Relaxed structures: Pnma CaSc2O4(001) on I4/mmm Ca4As2O(001)

3 cells of CaSc2O4(001) on 4 of Ca4As2O(001), with [100] along [010]; the film is strained by −3.8% and −3.8% in the plane and +2.4% along its normal. The learned potential PET-MAD placed the film on the substrate, for up to three pairs of terminations. DFT then relaxed up to 6 Å on each side of the interface, with the rest of the substrate held and the rest of the film rigid, and the same atoms of each slab alone.

The interface (24 As, 72 Ca, 108 O and 48 Sc atoms), relaxed in r2SCAN+rVV10:
252
Lattice="9.0607 0 0 0 9.0607 0 0 0 57.6" pbc="T T F"
Ca 0.002 0.004 6.721
Ca 4.532 0.004 6.721
Ca 0.002 4.535 6.721
Ca 4.532 4.535 6.721
As 2.263 2.263 7.127
As 6.793 2.263 7.127
As 2.263 6.793 7.127
As 6.793 6.793 7.127
Ca 2.263 0 9.239
Ca 6.793 0 9.239
Ca 4.527 2.265 9.241
Ca 9.058 2.265 9.241
O -0.001 4.529 9.191
Ca 2.263 4.531 9.239
O 4.53 4.529 9.191
Ca 6.793 4.531 9.239
Ca 4.527 6.795 9.241
Ca 9.058 6.795 9.241
O -0.001 9.06 9.191
O 4.53 9.06 9.191
As 2.265 2.265 11.339
As 6.795 2.265 11.339
As 2.265 6.795 11.339
As 6.795 6.795 11.339
Ca 0 0 11.868
Ca 4.53 0 11.868
Ca 0 4.53 11.868
Ca 4.53 4.53 11.868
Ca 2.265 2.265 14.284
Ca 6.795 2.265 14.284
Ca 2.265 6.795 14.284
Ca 6.795 6.795 14.284
As 0 0 14.813
As 4.53 0 14.813
As 0 4.53 14.813
As 4.53 4.53 14.813
Ca 2.265 0 16.916
Ca 6.795 0 16.916
Ca 0 2.265 16.916
O 2.265 2.265 16.916
Ca 4.53 2.265 16.916
O 6.795 2.265 16.916
Ca 2.265 4.53 16.916
Ca 6.795 4.53 16.916
Ca 0 6.795 16.916
O 2.265 6.795 16.916
Ca 4.53 6.795 16.916
O 6.795 6.795 16.916
As 0 0 19.018
As 4.53 0 19.018
As 0 4.53 19.018
As 4.53 4.53 19.018
Ca 2.265 2.265 19.547
Ca 6.795 2.265 19.547
Ca 2.265 6.795 19.547
Ca 6.795 6.795 19.547
Ca 0 0 21.963
Ca 4.53 0 21.963
Ca 0 4.53 21.963
Ca 4.53 4.53 21.963
As 2.265 2.265 22.492
As 6.795 2.265 22.492
As 2.265 6.795 22.492
As 6.795 6.795 22.492
O 4.514 0 24.383
Ca 6.769 0 24.446
Ca 9.058 2.277 24.548
Ca 6.784 4.53 24.499
Ca 9.058 6.783 24.549
O 0.029 0 24.568
Ca 4.517 2.245 24.616
O 0.006 4.53 24.638
Ca 4.517 6.816 24.617
Ca 2.306 0 24.716
O 4.512 4.53 24.703
Ca 2.258 4.53 24.802
As 6.785 2.224 26.496
As 6.786 6.835 26.497
Ca 8.838 0 26.977
As 2.332 2.211 27.034
As 2.332 6.85 27.034
Ca 4.815 4.529 27.2
Ca 8.678 4.528 27.262
Ca 5.049 0 27.506
O 8.433 3.128 29.189
O 8.434 5.922 29.189
O 8.472 9.057 29.15
O 5.578 4.526 29.522
O 5.587 1.438 29.598
O 5.587 7.613 29.599
Ca 1.577 9.056 29.84
Ca 1.478 2.984 29.867
Ca 1.479 6.067 29.867
Sc 7.597 1.544 30.081
Sc 7.597 7.507 30.079
Sc 7.553 4.525 30.294
Sc 4.603 2.986 30.433
Sc 4.604 6.065 30.435
O 3.094 4.526 30.581
O 3.132 1.464 30.708
O 3.132 7.587 30.709
Sc 4.759 9.056 30.687
O 0.381 1.505 31.332
O 0.381 7.546 31.332
O 0.433 4.525 31.421
O 6.947 9.056 31.64
O 6.998 3.002 31.688
O 6.998 6.048 31.688
O 4.404 3.029 32.468
O 4.404 6.023 32.469
O 4.421 9.056 32.641
Sc 8.891 3.009 32.731
Sc 8.891 6.042 32.73
Sc 8.867 9.056 32.675
Sc 2.966 1.506 32.836
Sc 2.947 4.526 32.779
Sc 2.966 7.546 32.836
Ca 6.016 1.52 33.342
Ca 5.983 4.525 33.328
Ca 6.016 7.53 33.342
O 1.719 9.056 33.528
O 1.742 3.015 33.552
O 1.742 6.038 33.552
O 8.3 1.494 33.98
O 8.295 4.525 33.987
O 8.3 7.557 33.979
O 3.777 1.507 34.766
O 3.777 4.527 34.766
O 3.777 7.548 34.766
O 6.26 3.01 35.232
O 6.26 6.03 35.232
O 6.26 9.051 35.232
Ca 1.423 1.508 35.455
Ca 1.423 4.529 35.455
Ca 1.423 7.549 35.455
Sc 4.351 0 36.018
Sc 7.495 1.501 35.97
Sc 4.351 3.02 36.018
Sc 7.495 4.521 35.97
Sc 4.351 6.04 36.018
Sc 7.495 7.541 35.97
O 8.894 3.018 36.361
O 8.894 6.039 36.361
O 8.894 9.059 36.361
O 2.473 3.006 36.994
O 2.473 6.027 36.994
O 2.473 9.047 36.994
O 4.801 1.509 37.46
O 4.801 4.53 37.46
O 4.801 7.55 37.46
O 7.441 1.498 38.093
O 7.441 4.519 38.093
O 7.441 7.539 38.093
Sc 2.925 1.497 38.437
Sc 2.925 4.517 38.437
Sc 2.925 7.537 38.437
Sc 8.841 3.017 38.483
Sc 8.841 6.037 38.483
Sc 8.841 9.057 38.483
Ca 5.85 3.009 39
Ca 5.85 6.029 39
Ca 5.85 9.05 39
O 1.014 1.506 39.221
O 1.014 4.527 39.221
O 1.014 7.547 39.221
O 3.497 3.01 39.688
O 3.497 6.031 39.688
O 3.497 9.051 39.688
O 8.027 3.01 40.451
O 8.027 6.03 40.451
O 8.027 9.05 40.451
O 5.545 1.506 40.918
O 5.545 4.527 40.918
O 5.545 7.547 40.918
Ca 1.32 3.009 41.14
Ca 1.32 6.03 41.14
Ca 1.32 9.05 41.14
Sc 7.455 1.497 41.703
Sc 4.31 3.016 41.655
Sc 7.455 4.517 41.703
Sc 4.31 6.037 41.655
Sc 7.455 7.538 41.703
Sc 4.31 9.057 41.655
O 2.911 1.499 42.047
O 2.911 4.519 42.047
O 2.911 7.539 42.047
O 0.27 1.51 42.677
O 0.27 4.53 42.677
O 0.27 7.55 42.677
O 7.005 3.006 43.146
O 7.005 6.026 43.146
O 7.005 9.046 43.146
O 4.365 3.019 43.777
O 4.365 6.039 43.777
O 4.365 9.059 43.777
Sc 8.881 0 44.121
Sc 8.881 3.021 44.121
Sc 8.881 6.041 44.121
Sc 2.966 1.499 44.169
Sc 2.966 4.52 44.169
Sc 2.966 7.54 44.169
Ca 5.954 1.509 44.685
Ca 5.954 4.529 44.685
Ca 5.954 7.55 44.685
O 1.73 3.01 44.905
O 1.73 6.03 44.905
O 1.73 9.05 44.905
O 8.31 1.508 45.373
O 8.31 4.528 45.373
O 8.31 7.548 45.373
O 3.784 1.505 46.105
O 3.784 4.526 46.105
O 3.784 7.546 46.105
O 6.291 3.017 46.558
O 6.291 6.037 46.558
O 6.291 9.057 46.558
Ca 1.478 1.506 46.838
Ca 1.478 4.526 46.838
Ca 1.478 7.546 46.838
Sc 7.483 1.506 47.326
Sc 7.483 4.527 47.326
Sc 7.483 7.547 47.326
Sc 4.348 3.015 47.356
Sc 4.348 6.036 47.356
Sc 4.348 9.056 47.356
O 8.905 3.017 47.675
O 8.905 6.037 47.675
O 8.905 9.058 47.675
O 2.519 3.015 48.378
O 2.519 6.035 48.378
O 2.519 9.055 48.378
O 5.016 1.505 48.671
O 5.016 4.526 48.671
O 5.016 7.546 48.671
O 7.644 1.507 49.653
Sc 0.156 3.018 49.69
O 7.644 4.528 49.653
Sc 0.156 6.038 49.69
O 7.644 7.548 49.653
Sc 0.156 9.058 49.69
Sc 3.101 1.506 49.971
Sc 3.101 4.526 49.971
Sc 3.101 7.547 49.971
Ca 5.98 3.017 50.107
Ca 5.98 6.037 50.107
Ca 5.98 9.057 50.107
O 1.146 1.507 50.469
O 1.146 4.527 50.469
O 1.146 7.548 50.469
O 3.966 3.016 50.896
O 3.966 6.036 50.896
O 3.966 9.057 50.896

The strained slab of Pnma CaSc2O4(001) alone (24 Ca, 96 O and 48 Sc atoms), relaxed in r2SCAN+rVV10:
168
Lattice="9.0607 0 0 0 9.0607 0 0 0 35.84" pbc="T T F"
O 8.453 3.015 7.093
O 8.453 6.035 7.093
O 8.453 9.055 7.093
O 5.634 1.505 7.522
O 5.634 4.525 7.522
O 5.634 7.546 7.522
Ca 1.399 3.015 7.874
Ca 1.399 6.035 7.875
Ca 1.398 9.055 7.874
Sc 7.592 1.505 8.029
Sc 7.592 4.525 8.028
Sc 7.592 7.545 8.029
Sc 4.634 3.015 8.292
Sc 4.634 6.035 8.292
Sc 4.634 9.055 8.291
O 3.066 1.505 8.351
O 3.067 4.525 8.351
O 3.066 7.545 8.351
O 0.438 1.504 9.306
O 0.438 4.525 9.306
O 0.438 7.545 9.306
O 7.017 3.015 9.609
O 7.017 6.035 9.609
O 7.017 9.055 9.609
O 4.351 3.015 10.313
O 4.351 6.035 10.313
O 4.351 9.056 10.313
Sc 8.844 3.014 10.632
Sc 8.844 6.035 10.632
Sc 8.844 9.055 10.632
Sc 2.927 1.505 10.664
Sc 2.927 4.525 10.665
Sc 2.927 7.546 10.665
Ca 5.975 1.504 11.16
Ca 5.975 4.524 11.16
Ca 5.975 7.545 11.16
O 1.729 3.015 11.417
O 1.729 6.036 11.417
O 1.73 9.056 11.417
O 8.29 1.504 11.883
O 8.29 4.524 11.883
O 8.29 7.545 11.883
O 3.745 1.506 12.618
O 3.745 4.527 12.618
O 3.745 7.547 12.618
O 6.227 3.009 13.083
O 6.227 6.029 13.083
O 6.227 9.05 13.083
Ca 1.391 1.507 13.307
Ca 1.391 4.528 13.307
Ca 1.391 7.548 13.307
Sc 7.462 1.5 13.822
Sc 7.462 4.52 13.822
Sc 7.462 7.54 13.822
Sc 4.319 3.019 13.87
Sc 4.319 6.039 13.87
Sc 4.319 9.059 13.87
O 8.862 3.018 14.213
O 8.862 6.038 14.213
O 8.862 9.058 14.213
O 2.441 3.005 14.845
O 2.441 6.026 14.845
O 2.441 9.046 14.845
O 4.769 1.508 15.312
O 4.769 4.529 15.312
O 4.769 7.549 15.312
O 7.409 1.497 15.944
O 7.409 4.518 15.944
O 7.409 7.538 15.944
Sc 2.893 1.496 16.288
Sc 8.808 3.016 16.334
Sc 2.893 4.516 16.288
Sc 8.808 6.036 16.334
Sc 2.893 7.536 16.288
Sc 8.808 9.056 16.334
Ca 5.818 3.008 16.851
Ca 5.818 6.028 16.851
Ca 5.818 9.049 16.851
O 0.982 1.505 17.073
O 0.982 4.526 17.073
O 0.982 7.546 17.073
O 3.464 3.009 17.54
O 3.464 6.029 17.54
O 3.464 9.05 17.54
O 7.994 3.009 18.303
O 7.994 6.029 18.303
O 7.994 9.049 18.303
O 5.512 1.505 18.769
O 5.512 4.526 18.769
O 5.512 7.546 18.769
Ca 1.288 3.008 18.991
Ca 1.288 6.029 18.991
Ca 1.288 9.049 18.991
Sc 4.278 3.015 19.507
Sc 4.278 6.036 19.507
Sc 4.278 9.056 19.507
Sc 7.423 1.496 19.554
Sc 7.423 4.516 19.554
Sc 7.423 7.537 19.554
O 2.879 1.498 19.898
O 2.879 4.518 19.898
O 2.879 7.538 19.898
O 0.238 1.508 20.528
O 0.238 4.529 20.528
O 0.238 7.549 20.528
O 6.973 3.005 20.997
O 6.973 6.025 20.997
O 6.973 9.046 20.997
O 4.332 3.018 21.629
O 4.332 6.038 21.629
O 4.332 9.058 21.629
Sc 8.849 -0.001 21.972
Sc 2.933 1.498 22.02
Sc 8.849 3.019 21.972
Sc 2.933 4.519 22.02
Sc 8.849 6.04 21.972
Sc 2.933 7.539 22.02
Ca 5.921 1.508 22.537
Ca 5.921 4.528 22.537
Ca 5.921 7.549 22.537
O 1.697 3.009 22.756
O 1.697 6.029 22.756
O 1.697 9.049 22.756
O 8.277 1.507 23.225
O 8.277 4.527 23.225
O 8.277 7.547 23.225
O 3.752 1.504 23.956
O 3.752 4.525 23.956
O 3.752 7.545 23.956
O 6.258 3.016 24.41
O 6.258 6.036 24.41
O 6.258 9.056 24.41
Ca 1.446 1.504 24.69
Ca 1.446 4.525 24.69
Ca 1.446 7.545 24.69
Sc 7.451 1.505 25.177
Sc 4.315 3.014 25.208
Sc 7.451 4.526 25.177
Sc 4.315 6.035 25.208
Sc 7.451 7.546 25.177
Sc 4.315 9.055 25.208
O 8.873 3.016 25.527
O 8.873 6.037 25.527
O 8.873 9.057 25.527
O 2.487 3.014 26.229
O 2.487 6.034 26.229
O 2.487 9.054 26.229
O 4.984 1.504 26.523
O 4.984 4.524 26.523
O 4.984 7.545 26.523
O 7.612 1.506 27.504
Sc 0.123 3.017 27.541
O 7.612 4.527 27.504
Sc 0.123 6.037 27.541
O 7.612 7.547 27.504
Sc 0.123 9.057 27.541
Sc 3.069 1.505 27.822
Sc 3.069 4.525 27.822
Sc 3.069 7.546 27.822
Ca 5.948 3.016 27.959
Ca 5.948 6.036 27.959
Ca 5.948 9.056 27.959
O 1.113 1.506 28.321
O 1.113 4.526 28.321
O 1.113 7.547 28.321
O 3.933 3.015 28.748
O 3.933 6.035 28.748
O 3.933 9.056 28.748
